Relaxed structures: Pnma YFeO3(100) on Fd-3m Si(110)

1 cell of YFeO3(100) on 2 of Si(110), with [001] along [001]; the film is strained by +3.4% and +1.5% in the plane and −2.0% along its normal. The learned potential PET-MAD placed the film on the substrate, for up to three pairs of terminations. DFT then relaxed up to 6 Å on each side of the interface, with the rest of the substrate held and the rest of the film rigid, and the same atoms of each slab alone.

The interface (16 Fe, 4 H, 48 O, 48 Si and 16 Y atoms), relaxed in r2SCAN+rVV10:
132
Lattice="0 5.431 0 -7.6806 0 0 0 0 60.48" pbc="T T F"
H -7.673 2.223 7.902
H -3.832 2.223 7.902
H -5.749 4.58 7.902
H -1.909 4.58 7.902
Si -5.753 0.02 9.118
Si -1.913 0.02 9.118
Si -7.672 1.355 9.119
Si -3.832 1.355 9.119
Si -7.675 2.723 11.018
Si -3.835 2.723 11.018
Si -5.754 4.077 11.017
Si -1.914 4.077 11.017
Si -5.758 0.004 12.932
Si -1.918 0.004 12.932
Si -7.677 1.359 12.931
Si -3.836 1.359 12.931
Si -3.84 2.716 14.845
Si 0 2.716 14.845
Si -5.76 4.073 14.845
Si -1.92 4.073 14.845
Si -5.76 0 16.765
Si -1.92 0 16.765
Si -3.84 1.358 16.765
Si 0 1.358 16.765
Si -3.84 2.716 18.686
Si 0 2.716 18.686
Si -5.76 4.073 18.686
Si -1.92 4.073 18.686
Si -5.76 0 20.606
Si -1.92 0 20.606
Si -3.84 1.358 20.606
Si 0 1.358 20.606
Si -3.84 2.716 22.526
Si 0 2.716 22.526
Si -5.76 4.073 22.526
Si -1.92 4.073 22.526
Si -5.76 0 24.446
Si -1.92 0 24.446
Si -3.84 1.358 24.446
Si 0 1.358 24.446
Si -7.665 2.722 26.363
Si -3.833 2.715 26.364
Si -5.741 4.074 26.363
Si -1.916 4.07 26.386
Si -7.649 1.319 28.246
Si -1.92 0.039 28.295
Si -3.846 1.38 28.294
Si -5.729 5.393 28.301
Si -7.669 2.696 30.116
Si -3.814 2.765 30.199
Si -1.871 4.115 30.2
Si -5.83 4.178 30.304
O -3.595 1.851 31.597
O -0.081 1.877 31.578
O -1.739 4.692 31.804
Fe -7.358 5.287 32.245
Fe -3.732 0.005 32.541
Y -5.681 2.634 32.796
O -5.672 0.519 32.934
Y -1.774 2.535 33.041
O -7.245 3.834 33.733
O -4.036 3.859 33.654
O -3.225 1.18 34.24
O -0.385 1.167 34.283
Y -5.733 5.398 35.046
O -1.826 3.422 35.157
O -5.651 2.215 35.42
Fe -7.632 2.785 35.384
Fe -3.691 2.806 35.386
Y -1.814 0.169 35.683
O -4.221 4.414 36.443
O -7.154 4.396 36.475
O -3.297 1.72 37.005
O -0.314 1.698 37.015
Y -5.678 2.871 37.761
O -1.845 4.916 37.886
Fe -7.584 0.07 38.097
Fe -3.743 0.07 38.097
O -5.642 0.652 38.306
Y -1.809 2.701 38.43
O -4.187 3.85 39.185
O -7.174 3.871 39.177
O -0.349 1.133 39.744
O -3.334 1.157 39.754
Y -5.649 5.413 40.501
O -1.802 3.366 40.625
Fe -7.583 2.784 40.835
Fe -3.744 2.784 40.835
O -5.684 2.199 41.044
Y -1.838 0.155 41.169
O -7.136 4.435 41.928
O -4.154 4.412 41.915
O -3.297 1.72 42.482
O -0.314 1.698 42.492
Y -5.678 2.871 43.238
O -1.845 4.916 43.363
Fe -7.584 0.07 43.575
Fe -3.743 0.07 43.574
O -5.642 0.652 43.783
Y -1.809 2.701 43.907
O -4.187 3.85 44.662
O -7.174 3.871 44.654
O -0.349 1.133 45.221
O -3.334 1.157 45.232
Y -5.649 5.413 45.978
O -1.802 3.366 46.103
Fe -7.583 2.784 46.312
Fe -3.744 2.784 46.312
O -5.684 2.199 46.521
Y -1.838 0.155 46.646
O -7.136 4.435 47.405
O -4.154 4.412 47.392
O -3.312 1.678 47.919
O -0.349 1.68 47.92
Y -5.667 2.868 48.678
Fe -7.545 0.096 49.041
Fe -3.779 0.095 49.05
O -1.826 4.963 48.968
O -5.66 0.663 49.259
Y -1.823 2.651 49.376
O -7.191 3.845 49.987
O -4.149 3.852 49.991
O -3.35 1.224 50.699
O -0.297 1.223 50.695
Y -5.66 0.067 51.565
Fe -7.444 2.941 51.644
Fe -3.88 2.941 51.645
O -1.823 3.145 51.609
Y -1.82 5.311 51.861
O -5.662 2.237 51.973
O -7.438 4.584 52.573
O -3.884 4.585 52.577

The strained slab of Pnma YFeO3(100) alone (16 Fe, 48 O and 16 Y atoms), relaxed in r2SCAN+rVV10:
80
Lattice="0 5.431 0 -7.6806 0 0 0 0 34.56" pbc="T T F"
O -3.649 2.086 6.89
O -0.098 2.088 6.894
O -1.871 5.152 7.456
Y -5.711 2.79 7.622
Fe -3.655 0.414 7.778
Fe -0.091 0.417 7.777
O -5.714 0.624 7.857
Y -1.876 2.993 7.911
O -7.22 4.101 8.776
O -4.201 4.102 8.773
O -3.37 1.313 9.448
O -0.374 1.309 9.451
Y -5.715 0.114 10.082
O -1.87 3.585 10.195
Fe -7.66 3.001 10.416
Fe -3.763 3.002 10.427
O -5.711 2.385 10.521
Y -1.875 0.337 10.803
O -7.186 4.579 11.545
O -4.251 4.584 11.541
O -3.345 1.906 12.08
O -0.362 1.884 12.09
Y -5.727 3.056 12.836
O -1.894 5.102 12.961
Fe -7.633 0.256 13.172
Fe -3.792 0.255 13.172
O -5.691 0.838 13.381
Y -1.858 2.886 13.505
O -4.236 4.035 14.26
O -7.223 4.056 14.251
O -3.383 1.342 14.829
O -0.398 1.319 14.819
Y -5.697 0.168 15.576
O -1.851 3.552 15.7
Fe -7.632 2.97 15.91
Fe -3.792 2.969 15.909
O -5.732 2.384 16.119
Y -1.887 0.341 16.244
O -7.185 4.621 17.003
O -4.203 4.598 16.99
O -3.345 1.906 17.557
O -0.362 1.884 17.567
Y -5.727 3.056 18.313
O -1.894 5.102 18.438
Fe -7.633 0.256 18.649
Fe -3.792 0.255 18.649
O -5.691 0.838 18.858
Y -1.858 2.886 18.982
O -4.236 4.035 19.737
O -7.223 4.056 19.729
O -3.383 1.342 20.306
O -0.398 1.319 20.296
Y -5.697 0.168 21.053
O -1.851 3.552 21.177
Fe -7.632 2.97 21.387
Fe -3.792 2.969 21.387
O -5.732 2.384 21.596
Y -1.887 0.341 21.721
O -7.185 4.621 22.48
O -4.203 4.598 22.467
O -3.36 1.863 22.994
O -0.398 1.866 22.995
Y -5.716 3.053 23.753
O -1.874 5.149 24.043
Fe -7.593 0.282 24.116
Fe -3.828 0.281 24.125
O -5.709 0.848 24.333
Y -1.871 2.836 24.451
O -7.239 4.03 25.062
O -4.197 4.038 25.066
O -3.398 1.41 25.774
O -0.346 1.409 25.77
Y -5.708 0.253 26.64
Fe -7.492 3.126 26.719
Fe -3.929 3.127 26.72
O -1.871 3.33 26.684
Y -1.869 0.066 26.936
O -5.711 2.423 27.048
O -7.486 4.769 27.648
O -3.933 4.77 27.652
